Relaxed point defects in Dy6MoO12 (R-3)

Each is one defect in a periodic cell, named by the atoms that it adds and removes. Nearby atoms may have rearranged, and its site needn't be the most stable one. Unless it was free, the lattice is the bulk crystal's, which may come from another functional.

O in place of one Dy atom (Dy23Mo4O49, charge +2, atomic moments summing to 2.6 μB), loosely relaxed in r2SCAN:
76
Lattice="-4.869 -8.4334 0 4.869 -8.4334 0 0 -5.6223 12.4121" pbc="T T T"
Dy 0.806 -13.426 0.154
Dy -2.284 -10.891 0.185
Dy 1.424 -9.498 0.212
O -1.255 -12.844 0.65
O -0.759 -9.381 0.648
O 1.99 -11.576 0.723
O 3.258 -8.128 1
O -3.745 -7.218 1.013
O 0.497 -1.53 1.066
O -1.055 -6.867 2.123
O 1.602 -5.947 2.053
O -0.504 -4.042 2.129
O 0.729 -13.157 2.541
O -2.06 -10.967 2.472
O 1.272 -9.607 2.509
Dy -1.525 -13.01 2.898
Dy -0.832 -9.159 2.918
Dy 2.281 -11.573 2.966
Mo 0.017 -5.606 3.122
Dy 2.611 -8.004 3.15
Dy 1.624 -15.116 3.26
Dy -4.082 -10.574 3.301
O -0.578 -14.998 3.451
O -2.87 -8.741 3.745
O 3.568 -9.936 3.82
O 0.65 -7.126 4.168
O -1.548 -5.314 4.184
O 1.149 -4.404 4.158
O -1.008 -12.227 5.051
O 1.644 -11.593 5.207
O -0.541 -9.544 5.217
O 1.248 -15.273 5.577
O -4.125 -10.381 5.582
O 2.981 -7.905 5.618
O -1.543 -15.058 5.985
Dy -2.618 -8.896 6.014
Dy 3.402 -10.254 6.079
Mo -0.027 -11.274 6.22
Dy 0.592 -7.894 6.34
Dy -3.404 -12.248 6.372
Dy 2.456 -13.573 6.451
O -2.608 -14.499 6.652
O -1.4 -7.161 6.737
O 4.092 -12.167 6.811
O 1.176 -9.896 7.144
O -1.648 -10.873 7.215
O 0.519 -12.555 7.396
O -1.025 -18.084 8.239
O 1.604 -17.197 8.266
O -0.454 -15.284 8.434
O 0.741 -7.44 8.549
O -3.575 -12.599 8.571
O 2.836 -13.76 8.67
Dy 4.089 -11.902 9.126
Dy -1.486 -7.398 9.101
Dy -2.52 -14.498 9.224
Mo 0.022 -16.838 9.275
Dy -2.277 -10.911 9.521
Dy 1.433 -9.459 9.473
Dy 0.841 -13.391 9.587
O 2.05 -11.5 9.929
O -0.776 -9.359 9.891
O -1.253 -12.865 9.976
O 0.541 -18.509 10.332
O -1.637 -16.592 10.331
O 1.149 -15.722 10.41
O 3.846 -15.29 11.341
O -0.499 -20.963 11.364
O -3.23 -14.424 11.38
O 0.786 -13.142 11.813
O -1.998 -10.968 11.792
O 1.214 -9.641 11.784
Dy -1.434 -13.04 12.23
Dy 2.281 -11.58 12.179
Dy -0.849 -9.106 12.184
Mo 0.012 -5.64 12.404

O in place of one Mo atom (Dy24Mo3O49, charge -2, atomic moments summing to 1.7 μB), loosely relaxed in r2SCAN:
76
Lattice="-4.869 -8.4334 0 4.869 -8.4334 0 0 -5.6223 12.4121" pbc="T T T"
Dy 0.922 -13.338 0.268
Dy -2.315 -10.888 0.257
Dy 1.397 -9.389 0.29
O -1.219 -12.923 0.614
O 2.071 -11.45 0.666
O -0.77 -9.343 0.693
O -3.434 -6.863 1.03
O 2.841 -7.875 1.127
O 0.593 -2.012 1.075
O -0.939 -6.919 2.109
O 1.558 -5.79 2.056
O -0.654 -4.182 2.073
O 0.744 -13.046 2.552
O -1.934 -10.978 2.552
O 1.233 -9.68 2.575
Dy -1.438 -13.043 2.866
Dy 2.288 -11.596 2.927
Dy -0.818 -9.106 2.926
Mo -0.009 -5.621 3.106
Dy 1.433 -15.078 3.204
Dy -4.014 -10.581 3.233
Dy 2.596 -8.091 3.332
O -0.768 -14.982 3.743
O 3.65 -10.025 3.746
O -2.865 -8.702 3.725
O 0.599 -7.156 4.189
O -1.645 -5.341 4.154
O 1.031 -4.357 4.177
O -1.075 -12.451 5.166
O 1.621 -11.554 5.205
O -0.523 -9.688 5.191
O 1.229 -15.283 5.617
O -4.09 -10.295 5.621
O 2.891 -8.156 5.637
Dy -0.82 -14.705 5.99
Dy 3.466 -10.218 5.984
Dy -2.602 -8.772 5.974
Mo -0.007 -11.24 6.225
Dy 2.552 -13.682 6.364
Dy -3.411 -12.243 6.394
Dy 0.851 -7.77 6.411
O -2.854 -14.313 6.807
O 4.108 -12.19 6.798
O -1.23 -7.209 6.794
O 0.498 -12.805 7.239
O -1.591 -10.924 7.263
O 1.054 -10.019 7.28
O -1.032 -18.105 8.222
O 1.634 -17.186 8.273
O -0.54 -15.328 8.292
O 2.806 -13.77 8.609
O -3.633 -12.431 8.68
O 0.782 -7.476 8.666
Dy 4.012 -11.905 9.008
Dy -1.45 -7.386 9.007
Dy -2.581 -14.363 9.065
Mo 0.004 -16.887 9.337
Dy 0.808 -13.395 9.547
Dy 1.426 -9.446 9.55
Dy -2.263 -10.831 9.551
O -1.256 -12.796 9.876
O 2.014 -11.522 9.892
O -0.772 -9.249 9.945
O 0.505 -18.489 10.334
O -1.559 -16.643 10.356
O 1.076 -15.691 10.366
O 4.138 -12.783 11.219
O 3.569 -15.045 11.304
O -2.915 -14.631 11.339
O 0.702 -13.122 11.738
O -1.938 -10.883 11.736
O 1.259 -9.688 11.738
O 4.386 -14.006 11.853
Dy 2.239 -11.642 12.217
Dy -1.567 -13 12.261
Dy -0.74 -8.973 12.265

O in place of one Mo atom (Dy24Mo3O49, charge -4), loosely relaxed in r2SCAN:
76
Lattice="-4.869 -8.4334 0 4.869 -8.4334 0 0 -5.6223 12.4121" pbc="T T T"
Dy 1.506 -9.446 0.215
Dy 0.909 -13.434 0.325
Dy -2.326 -10.953 0.263
O -0.858 -9.338 0.619
O -1.225 -12.911 0.667
O 2.005 -11.556 0.776
O 2.786 -7.929 1.096
O 0.614 -2.067 1.093
O -3.286 -6.845 1.19
O -0.799 -6.916 2.047
O 1.597 -5.737 2.094
O -0.68 -4.191 2.116
O 0.697 -13.066 2.647
O -1.933 -10.966 2.561
O 1.193 -9.715 2.586
Dy -1.463 -13.024 2.939
Dy -0.838 -9.098 2.865
Dy 2.256 -11.618 2.951
Mo 0.002 -5.615 3.095
Dy -4.028 -10.561 3.227
Dy 2.567 -8.093 3.233
Dy 1.403 -15.065 3.303
O 3.634 -10.034 3.746
O -0.796 -15.011 3.75
O -2.846 -8.698 3.774
O 0.605 -7.138 4.201
O -1.636 -5.394 4.189
O 1.055 -4.301 4.163
O -1.09 -12.482 5.205
O 1.604 -11.577 5.215
O -0.508 -9.698 5.177
O 2.862 -8.178 5.631
O 1.201 -15.295 5.677
O -4.122 -10.26 5.666
Dy -0.87 -14.749 5.986
Dy 3.438 -10.222 6.005
Dy -2.592 -8.777 6.026
Mo -0.008 -11.233 6.234
Dy 2.569 -13.726 6.422
Dy -3.416 -12.23 6.369
Dy 0.835 -7.785 6.409
O -2.901 -14.316 6.78
O 4.097 -12.206 6.785
O -1.224 -7.212 6.788
O -1.618 -10.877 7.229
O 0.502 -12.765 7.287
O 1.064 -10.032 7.267
O -0.624 -15.375 8.185
O -1.128 -18.147 8.276
O 1.599 -17.123 8.345
O -3.592 -12.406 8.597
O 2.837 -13.795 8.66
O 0.815 -7.503 8.677
Dy -2.574 -14.379 9.035
Dy 4.072 -11.919 9.046
Dy -1.369 -7.422 9.163
Mo -0.057 -16.842 9.364
Dy -2.3 -10.837 9.544
Dy 1.49 -9.497 9.548
Dy 0.829 -13.351 9.574
O -0.683 -9.439 9.78
O -1.241 -12.797 9.855
O 2.117 -11.577 9.978
O -1.711 -16.526 10.337
O 0.46 -18.36 10.365
O 0.748 -15.556 10.381
O -0.102 -20.799 11.243
O -3.269 -14.153 11.223
O 0.157 -5.376 11.164
O 3.215 -15.667 11.267
O -1.991 -10.877 11.703
O 1.255 -9.733 11.738
O 0.702 -13.096 11.753
Dy -0.8 -8.962 12.228
Dy -1.54 -12.956 12.256
Dy 2.324 -11.733 12.297

O in place of one Mo atom (Dy24Mo3O49, charge -1, atomic moments summing to 0.9 μB), loosely relaxed in r2SCAN:
76
Lattice="-4.869 -8.4334 0 4.869 -8.4334 0 0 -5.6223 12.4121" pbc="T T T"
Dy -2.266 -10.933 0.241
Dy 0.905 -13.366 0.263
Dy 1.406 -9.4 0.28
O -1.217 -12.915 0.601
O 2.06 -11.473 0.653
O -0.775 -9.356 0.683
O -3.418 -6.899 1.027
O 2.839 -7.891 1.105
O 0.479 -1.963 1.093
O -0.918 -6.878 2.092
O 1.578 -5.771 2.065
O -0.521 -4.044 2.072
O 0.762 -13.053 2.538
O -1.987 -10.975 2.512
O 1.232 -9.679 2.57
Dy -1.416 -13.028 2.877
Dy 2.32 -11.593 2.907
Dy -0.825 -9.108 2.911
Mo 0.024 -5.616 3.115
Dy 1.436 -15.074 3.208
Dy 2.611 -8.092 3.315
Dy -4.007 -10.61 3.375
O -0.765 -14.976 3.731
O -2.86 -8.709 3.738
O 3.66 -10.017 3.757
O -1.628 -5.29 4.102
O 0.599 -7.123 4.185
O 1.057 -4.366 4.215
O -1.072 -12.438 5.158
O 1.623 -11.548 5.197
O -0.514 -9.672 5.185
O 1.24 -15.27 5.612
O -4.085 -10.295 5.633
O 2.886 -8.146 5.622
Dy -0.818 -14.701 5.982
Dy 3.44 -10.205 5.999
Dy -2.589 -8.757 5.979
Mo 0 -11.233 6.218
Dy 2.556 -13.666 6.354
Dy -3.408 -12.257 6.435
Dy 0.857 -7.772 6.413
O -2.842 -14.319 6.826
O 4.105 -12.176 6.807
O -1.225 -7.192 6.788
O 0.497 -12.794 7.237
O -1.59 -10.918 7.259
O 1.067 -10.017 7.276
O -1.063 -18.096 8.246
O 1.624 -17.186 8.267
O -0.529 -15.341 8.281
O 2.803 -13.765 8.604
O -3.646 -12.451 8.696
O 0.773 -7.493 8.661
Dy 4.003 -11.907 9.014
Dy -1.445 -7.377 8.995
Dy -2.577 -14.399 9.073
Mo 0.018 -16.884 9.323
Dy 0.808 -13.394 9.541
Dy -2.279 -10.857 9.519
Dy 1.436 -9.445 9.552
O -1.27 -12.819 9.889
O 2.013 -11.521 9.916
O -0.789 -9.268 9.928
O 0.497 -18.485 10.331
O -1.572 -16.599 10.365
O 1.077 -15.69 10.365
O 4.154 -12.797 11.235
O 3.583 -15.061 11.307
O -2.967 -14.673 11.359
O 0.695 -13.132 11.736
O -1.959 -10.903 11.718
O 1.238 -9.67 11.769
O 4.35 -14.009 11.901
Dy -1.56 -13.025 12.246
Dy 2.223 -11.656 12.236
Dy -0.814 -9.067 12.19

O in place of one Mo atom (Dy24Mo3O49, charge -3, atomic moments summing to 0.9 μB), loosely relaxed in r2SCAN:
76
Lattice="-4.869 -8.4334 0 4.869 -8.4334 0 0 -5.6223 12.4121" pbc="T T T"
Dy -2.33 -10.858 0.238
Dy 0.919 -13.329 0.271
Dy 1.399 -9.365 0.314
O -1.224 -12.926 0.612
O 2.067 -11.444 0.665
O -0.782 -9.329 0.716
O -3.443 -6.841 1.05
O 2.699 -7.873 1.148
O 0.592 -2.02 1.086
O -0.932 -6.914 2.108
O 1.521 -5.665 2.052
O -0.701 -4.173 2.078
O 0.729 -13.036 2.559
O -1.938 -10.964 2.559
O 1.209 -9.716 2.616
Dy -1.436 -13.022 2.867
Dy 2.276 -11.601 2.94
Dy -0.822 -9.093 2.931
Mo -0.019 -5.606 3.092
Dy 1.42 -15.064 3.203
Dy -4.019 -10.579 3.231
Dy 2.59 -8.097 3.279
O -0.783 -14.975 3.744
O 3.651 -10.024 3.742
O -2.874 -8.691 3.731
O 0.608 -7.145 4.173
O -1.672 -5.339 4.156
O 0.996 -4.333 4.2
O -1.079 -12.447 5.169
O 1.622 -11.552 5.213
O -0.524 -9.683 5.2
O 1.218 -15.289 5.639
O -4.092 -10.288 5.631
O 2.898 -8.157 5.656
Dy -0.834 -14.711 5.992
Dy 3.467 -10.214 5.98
Dy -2.604 -8.769 5.981
Mo -0.009 -11.239 6.23
Dy 2.548 -13.683 6.361
Dy -3.417 -12.243 6.398
Dy 0.862 -7.769 6.401
O -2.865 -14.311 6.793
O 4.103 -12.192 6.799
O -1.223 -7.205 6.788
O 0.5 -12.806 7.238
O -1.591 -10.927 7.263
O 1.054 -10.029 7.289
O -1.007 -18.112 8.209
O 1.657 -17.198 8.274
O -0.545 -15.335 8.311
O 2.818 -13.774 8.611
O -3.639 -12.438 8.684
O 0.793 -7.49 8.66
Dy 4.017 -11.899 9.011
Dy -1.438 -7.394 9.005
Dy -2.578 -14.361 9.1
Mo 0.014 -16.896 9.351
Dy 0.811 -13.405 9.545
Dy -2.266 -10.827 9.545
Dy 1.427 -9.461 9.566
O -1.24 -12.763 9.826
O 2.028 -11.534 9.899
O -0.766 -9.256 9.944
O 0.525 -18.504 10.332
O -1.526 -16.724 10.37
O 1.1 -15.697 10.359
O 4.177 -12.798 11.212
O 3.642 -15.063 11.297
O -2.869 -14.62 11.288
O 4.559 -14.046 11.737
O 0.671 -13.128 11.706
O -1.948 -10.889 11.73
O 1.253 -9.697 11.745
Dy -1.603 -13.026 12.237
Dy 2.249 -11.702 12.263
Dy -0.741 -8.972 12.277

O in place of one Mo atom (Dy24Mo3O49, charge +1, atomic moments summing to 2.4 μB), loosely relaxed in r2SCAN:
76
Lattice="-4.869 -8.4334 0 4.869 -8.4334 0 0 -5.6223 12.4121" pbc="T T T"
Dy 0.865 -13.35 0.233
Dy 1.333 -9.473 0.204
Dy -2.297 -10.914 0.255
O -1.253 -12.897 0.616
O 2.009 -11.507 0.62
O -0.793 -9.364 0.66
O 3.18 -7.997 0.847
O -3.445 -7.042 1.041
O 0.443 -1.968 1.107
O -1.035 -6.809 2.035
O 1.632 -5.99 2.085
O -0.5 -4.046 2.058
O 0.788 -13.092 2.504
O -1.974 -10.968 2.515
O 1.286 -9.584 2.462
Dy -1.42 -13.038 2.882
Dy 2.306 -11.571 2.883
Dy -0.824 -9.095 2.891
Mo 0.025 -5.643 3.129
Dy 1.46 -15.049 3.352
Dy -4.006 -10.593 3.365
Dy 2.619 -8.075 3.375
O -0.739 -14.989 3.723
O 3.644 -10.014 3.749
O -2.841 -8.695 3.735
O -1.583 -5.296 4.136
O 1.087 -4.393 4.147
O 0.522 -7.148 4.168
O -1.068 -12.46 5.159
O 1.618 -11.553 5.172
O -0.511 -9.69 5.161
O 1.253 -15.257 5.599
O -4.093 -10.303 5.614
O 2.851 -8.137 5.573
Dy -0.818 -14.684 5.993
Dy 3.428 -10.21 5.992
Dy -2.579 -8.786 5.989
Mo 0.006 -11.236 6.203
Dy 2.577 -13.657 6.4
Dy -3.405 -12.253 6.427
Dy 0.83 -7.781 6.426
O -2.853 -14.326 6.812
O 4.109 -12.154 6.827
O -1.245 -7.207 6.816
O 0.518 -12.798 7.235
O -1.589 -10.916 7.247
O 1.068 -10.018 7.265
O -1.078 -18.078 8.249
O 1.606 -17.193 8.277
O -0.53 -15.346 8.259
O 2.841 -13.749 8.64
O -3.63 -12.444 8.691
O 0.77 -7.488 8.662
Dy -2.577 -14.388 9.049
Dy 4.027 -11.883 9.034
Dy -1.439 -7.37 9.016
Mo 0.001 -16.873 9.297
Dy 0.833 -13.375 9.513
Dy -2.277 -10.847 9.513
Dy 1.435 -9.429 9.535
O -1.243 -12.81 9.887
O 2.024 -11.508 9.928
O -0.801 -9.257 9.962
O 0.475 -18.496 10.342
O 1.082 -15.679 10.347
O -1.58 -16.558 10.373
O -2.982 -14.67 11.328
O 3.541 -15.024 11.418
O 4.222 -12.71 11.422
O 0.736 -13.14 11.756
O -1.991 -10.946 11.764
O 1.227 -9.649 11.756
Dy -1.468 -13.056 12.149
O 4.164 -13.915 12.204
Dy 2.167 -11.557 12.2
Dy -0.828 -9.078 12.217

Dy in place of one O atom (Dy25Mo4O47, charge +3), loosely relaxed in r2SCAN:
76
Lattice="-4.869 -8.4334 0 4.869 -8.4334 0 0 -5.6223 12.4121" pbc="T T T"
Dy -2.325 -10.781 0.159
Dy 1.518 -9.375 0.312
O -1.245 -12.825 0.528
O -0.725 -9.364 0.608
O 2.197 -11.435 0.889
O 0.425 -1.889 0.993
Dy -0.555 -14.828 1.283
O 3.401 -8.425 1.324
O -3.633 -7.623 1.27
O 0.248 -4.916 1.38
O -1.069 -6.978 2.146
O -2.105 -10.871 2.415
O 2.362 -6.16 2.416
O 1.164 -9.681 2.602
O 0.52 -13.413 2.691
Dy -0.878 -9.094 2.848
Mo 0.198 -5.649 3.046
Dy 2.056 -11.65 3.067
Dy -1.614 -12.722 3.196
Dy -4.093 -10.4 3.334
Dy -2.957 -6.611 3.283
Dy 2.507 -8.244 3.395
O 3.53 -10.217 3.781
O -2.839 -8.687 3.834
O -1.43 -5.027 3.836
O 1.103 -4.207 4.024
O 0.584 -7.146 4.13
O -0.589 -9.863 5.068
O -1.141 -12.58 5.308
O 1.564 -11.663 5.282
O 1.224 -15.123 5.437
O 3.028 -8.03 5.527
O -4.138 -10.27 5.632
Dy 3.414 -10.224 6.022
Dy -2.62 -8.751 6.019
Dy -0.731 -14.617 6.291
Mo -0.043 -11.175 6.279
Dy 0.883 -7.636 6.414
Dy 2.543 -13.629 6.499
Dy -3.466 -12.246 6.451
O -1.225 -7.172 6.741
O -2.817 -14.307 6.872
O 4.062 -12.145 6.904
O 1.046 -9.907 7.161
O -1.659 -10.851 7.266
O 0.47 -12.734 7.358
O -1.201 -17.991 8.229
O 1.505 -16.942 8.226
O -0.444 -15.142 8.446
O 2.751 -13.829 8.725
O -3.651 -12.525 8.688
O 0.743 -7.451 8.65
Dy -1.413 -7.434 9.052
Dy -2.593 -14.405 9.172
Dy 4.024 -11.985 9.197
Mo -0.083 -16.885 9.252
Dy 1.442 -9.398 9.404
Dy -2.302 -10.963 9.524
Dy 0.78 -13.3 9.582
O 1.959 -11.468 9.943
O -0.817 -9.401 9.879
O 0.428 -18.655 10.026
O -1.293 -12.819 10.057
O -1.649 -16.512 10.284
O 0.937 -16.247 10.789
O 3.641 -15.355 11.338
O -3.214 -14.467 11.412
O 4.224 -12.615 11.553
O 1.238 -9.409 11.564
O 0.768 -13.115 11.842
O -2.279 -10.895 11.815
Dy 0.781 -18.154 12.1
Dy -0.827 -9.109 12.138
Dy 1.872 -11.31 12.16
Dy -1.543 -12.984 12.317
Mo 0.025 -5.903 12.371

Dy in place of one O atom (Dy25Mo4O47, charge +5), loosely relaxed in r2SCAN:
76
Lattice="-4.869 -8.4334 0 4.869 -8.4334 0 0 -5.6223 12.4121" pbc="T T T"
Dy -2.281 -10.82 0.161
Dy 1.485 -9.364 0.318
O -1.217 -12.838 0.462
O -0.737 -9.358 0.615
O 2.22 -11.409 0.884
O 0.418 -1.825 0.976
O -3.693 -7.571 1.234
Dy -0.569 -14.753 1.33
O 3.445 -8.373 1.295
O 0.277 -4.955 1.386
O -1.039 -6.97 2.157
O -2.123 -10.897 2.409
O 2.376 -6.128 2.485
O 1.174 -9.643 2.583
O 0.504 -13.399 2.716
Dy -0.889 -9.117 2.851
Dy 2.029 -11.615 3.068
Mo 0.182 -5.646 3.06
Dy 1.912 -15.036 3.282
Dy -1.591 -12.695 3.293
Dy -4.097 -10.385 3.347
Dy 2.532 -8.236 3.397
O 3.527 -10.218 3.773
O -2.851 -8.673 3.806
O -1.403 -4.999 3.799
O 1.062 -4.254 4
O 0.571 -7.136 4.107
O -0.606 -9.941 5.027
O 1.557 -11.669 5.289
O 1.227 -15.111 5.411
O -1.196 -12.596 5.381
O 3.017 -8.041 5.524
O -4.128 -10.298 5.604
Dy 3.42 -10.229 6.021
Dy -2.638 -8.75 5.999
Dy -0.73 -14.64 6.293
Mo -0.036 -11.166 6.309
Dy 0.886 -7.628 6.422
Dy 2.531 -13.629 6.519
Dy -3.445 -12.249 6.489
O -1.233 -7.185 6.723
O -2.816 -14.318 6.882
O 4.06 -12.152 6.904
O 1.032 -9.897 7.164
O -1.64 -10.822 7.288
O 0.469 -12.73 7.361
O -1.198 -18.002 8.239
O 1.474 -16.936 8.198
O -0.437 -15.149 8.447
O 0.733 -7.455 8.65
O 2.756 -13.838 8.742
O -3.647 -12.524 8.694
Dy -1.427 -7.455 8.995
Dy -2.586 -14.415 9.144
Mo -0.088 -16.889 9.248
Dy 4.027 -11.976 9.157
Dy 1.434 -9.392 9.417
Dy -2.296 -10.972 9.53
Dy 0.774 -13.304 9.577
O 1.968 -11.47 9.948
O -0.83 -9.388 9.906
O 0.431 -18.655 10.024
O -1.306 -12.839 10.072
O -1.66 -16.489 10.271
O 0.938 -16.249 10.788
O 3.701 -15.347 11.326
O -3.253 -14.483 11.417
O 4.255 -12.681 11.623
O 1.235 -9.404 11.586
O 0.762 -13.11 11.844
O -2.258 -10.902 11.831
Dy 0.814 -18.145 12.083
Dy 1.887 -11.316 12.132
Dy -0.833 -9.17 12.143
Dy -1.522 -12.976 12.309
Mo 0.026 -5.951 12.316

Dy in place of one O atom (Dy25Mo4O47, charge +4, atomic moments summing to 0.9 μB), loosely relaxed in r2SCAN:
76
Lattice="-4.869 -8.4334 0 4.869 -8.4334 0 0 -5.6223 12.4121" pbc="T T T"
Dy -2.288 -10.815 0.164
Dy 1.487 -9.357 0.322
O -1.22 -12.835 0.423
O -0.728 -9.379 0.592
O 2.218 -11.406 0.88
O 0.421 -1.827 0.979
O -3.696 -7.609 1.217
Dy -0.552 -14.756 1.284
O 3.442 -8.38 1.257
O 0.226 -4.854 1.428
O -1.098 -7.008 2.125
O -2.106 -10.892 2.389
O 2.441 -6.147 2.431
O 1.182 -9.649 2.575
O 0.516 -13.403 2.674
Dy -0.872 -9.103 2.85
Dy 2.062 -11.639 3.078
Mo 0.164 -5.641 3.088
Dy -1.612 -12.705 3.283
Dy -2.957 -6.617 3.284
Dy -4.082 -10.443 3.37
Dy 2.521 -8.214 3.379
O 3.54 -10.2 3.766
O -2.847 -8.701 3.814
O -1.495 -5.027 3.887
O 0.574 -7.148 4.145
O 1.126 -4.201 4.075
O -0.603 -9.918 5.049
O 1.558 -11.643 5.285
O 1.223 -15.129 5.427
O -1.137 -12.609 5.368
O 3.02 -8.031 5.513
O -4.142 -10.272 5.637
Dy 3.413 -10.218 6.016
Dy -2.622 -8.756 5.998
Dy -0.729 -14.637 6.295
Mo -0.036 -11.171 6.307
Dy -3.468 -12.255 6.444
Dy 0.883 -7.636 6.411
Dy 2.551 -13.618 6.475
O -1.229 -7.178 6.733
O -2.82 -14.319 6.887
O 4.057 -12.132 6.922
O 1.032 -9.897 7.174
O -1.649 -10.843 7.279
O 0.495 -12.718 7.371
O -1.199 -17.972 8.223
O 1.485 -16.945 8.193
O -0.442 -15.141 8.446
O 2.762 -13.834 8.74
O -3.654 -12.535 8.697
O 0.733 -7.461 8.665
Dy -1.438 -7.456 8.995
Dy -2.593 -14.413 9.143
Mo -0.086 -16.874 9.232
Dy 4.023 -11.983 9.177
Dy 1.435 -9.405 9.423
Dy -2.298 -10.983 9.515
Dy 0.785 -13.296 9.586
O -0.832 -9.401 9.907
O 0.436 -18.641 10.011
O 1.979 -11.471 9.992
O -1.302 -12.842 10.07
O -1.645 -16.503 10.281
O 0.966 -16.208 10.755
O 3.702 -15.364 11.318
O -3.259 -14.504 11.407
O 4.282 -12.706 11.586
O 1.225 -9.399 11.587
O -2.292 -10.903 11.823
O 0.752 -13.104 11.855
Dy 0.802 -18.099 12.059
Dy 1.836 -11.302 12.212
Dy -0.84 -9.182 12.163
Dy -1.544 -12.984 12.335
Mo 0.019 -5.969 12.312

Mo in place of one O atom (Dy24Mo5O47, charge +2), loosely relaxed in r2SCAN:
76
Lattice="-4.869 -8.4334 0 4.869 -8.4334 0 0 -5.6223 12.4121" pbc="T T T"
Dy 0.836 -13.396 0.084
Dy 1.404 -9.504 0.147
Dy -2.278 -10.896 0.225
Mo -0.024 -16.917 0.307
O 2.061 -11.55 0.537
O -1.216 -12.862 0.581
O -0.727 -9.407 0.603
O 3.177 -8.125 1.003
O -3.868 -7.214 1.133
O 0.452 -1.6 1.158
O -1.075 -6.889 2.038
O -0.483 -4.146 2.027
O 1.643 -5.976 2.06
O 0.84 -13.144 2.42
O 1.288 -9.671 2.427
O -1.989 -10.997 2.459
Dy -1.34 -13.054 2.827
Dy 2.324 -11.605 2.83
Dy -0.785 -9.12 2.891
Mo 0.048 -5.647 3.085
Dy 1.562 -15.068 3.318
Dy 2.577 -8.079 3.311
Dy -3.972 -10.648 3.386
O -0.702 -15.024 3.653
O 3.686 -10.035 3.686
O -2.821 -8.739 3.713
O 0.523 -7.224 4.136
O -1.543 -5.307 4.151
O 1.105 -4.487 4.193
O 1.62 -11.532 5.129
O -1.026 -12.512 5.15
O -0.458 -9.693 5.182
O 2.856 -8.124 5.524
O 1.345 -15.26 5.574
O -4.001 -10.39 5.593
Dy -0.714 -14.726 5.838
Dy 3.501 -10.21 5.916
Dy -2.522 -8.827 5.958
Mo 0.061 -11.293 6.195
Dy 2.728 -13.707 6.406
Dy -3.338 -12.324 6.441
Dy 0.853 -7.901 6.397
O 4.143 -12.132 6.797
O -1.174 -7.246 6.888
O -2.482 -14.37 7.12
O -1.573 -11.003 7.231
O 0.681 -12.81 7.252
O 1.014 -10.031 7.291
O -1.235 -17.97 8.105
O 1.589 -17.221 8.15
O -3.7 -12.312 8.673
O 1.067 -7.429 8.678
O 3.203 -13.749 8.825
Mo -1.771 -15.023 8.854
Dy 4.019 -11.475 9.015
Mo -0.097 -16.653 9.115
Dy -1.711 -7.511 9.076
Dy -2.431 -10.715 9.401
Dy 1.005 -13.379 9.516
Dy 1.402 -9.445 9.519
O -1.251 -13.457 9.755
Dy 0.554 -5.593 9.79
O 2.047 -11.482 9.933
O -0.775 -9.317 9.864
O 1.248 -15.54 10.222
O 0.462 -18.42 10.275
O -1.683 -16.427 10.313
O -0.403 -21.001 11.345
O -0.854 -6.831 11.301
O -3.208 -14.42 11.619
O -1.997 -11.068 11.598
O 0.766 -13.111 11.731
O 1.259 -9.652 11.777
Dy -0.82 -9.175 12.14
Dy -1.399 -13.1 12.181
Dy 2.315 -11.61 12.178

Mo in place of one O atom (Dy24Mo5O47, charge +4), loosely relaxed in r2SCAN:
76
Lattice="-4.869 -8.4334 0 4.869 -8.4334 0 0 -5.6223 12.4121" pbc="T T T"
Dy 0.837 -13.43 0.148
Dy -2.27 -10.899 0.228
Dy 1.392 -9.473 0.189
Mo -0.035 -16.911 0.33
O 2.018 -11.533 0.483
O -1.212 -12.865 0.575
O -0.723 -9.407 0.609
O 3.162 -8.098 0.992
O 0.411 -1.608 1.148
O 0.991 -15.662 1.162
O -0.508 -4.162 2.025
O -1.093 -6.903 2.055
O 1.631 -5.974 2.067
O 0.85 -13.151 2.409
O 1.299 -9.651 2.408
O -1.999 -10.992 2.452
Dy -1.341 -13.044 2.824
Dy 2.318 -11.6 2.815
Dy -0.785 -9.122 2.898
Mo 0.048 -5.635 3.101
Dy 1.564 -15.073 3.337
Dy 2.576 -8.05 3.31
Dy -3.968 -10.638 3.386
O -0.701 -15.005 3.661
O 3.682 -10.027 3.674
O -2.812 -8.743 3.737
O 0.512 -7.23 4.14
O -1.549 -5.312 4.161
O 1.093 -4.485 4.205
O -1.015 -12.484 5.142
O 1.621 -11.539 5.107
O -0.455 -9.685 5.217
O 2.855 -8.109 5.533
O 1.335 -15.28 5.611
O -3.999 -10.387 5.606
Dy -0.718 -14.697 5.826
Dy 3.482 -10.198 5.855
Dy -2.53 -8.823 5.957
Mo 0.077 -11.286 6.178
Dy 2.729 -13.707 6.379
Dy -3.345 -12.316 6.444
Dy 0.838 -7.916 6.358
O 4.116 -12.094 6.81
O -1.177 -7.251 6.934
O -2.504 -14.369 7.127
O 0.691 -12.848 7.228
O -1.514 -11.062 7.274
O 1.098 -10.045 7.283
O -1.097 -17.812 8.064
O 1.681 -17.364 8.24
O -3.713 -12.304 8.696
O 1.128 -7.409 8.681
Mo -1.826 -15.072 8.827
O 3.17 -13.714 8.844
Dy 3.997 -11.513 8.955
Dy -1.691 -7.491 9.067
Mo 0.039 -16.855 9.204
Dy -2.345 -10.777 9.399
Dy 1.037 -13.243 9.457
O -1.283 -13.582 9.644
Dy 1.363 -9.426 9.56
Dy 0.56 -5.577 9.849
O 2.077 -11.426 9.933
O -0.777 -9.293 9.872
O 1.082 -15.482 10
O 0.413 -18.418 10.287
O -1.67 -16.482 10.28
O -0.889 -6.821 11.282
O -0.391 -20.99 11.35
O -3.202 -14.414 11.645
O -2.004 -11.084 11.587
O 0.737 -13.105 11.671
O 1.246 -9.649 11.791
Dy 2.307 -11.603 12.2
Dy -0.83 -9.163 12.163
Dy -1.402 -13.086 12.274
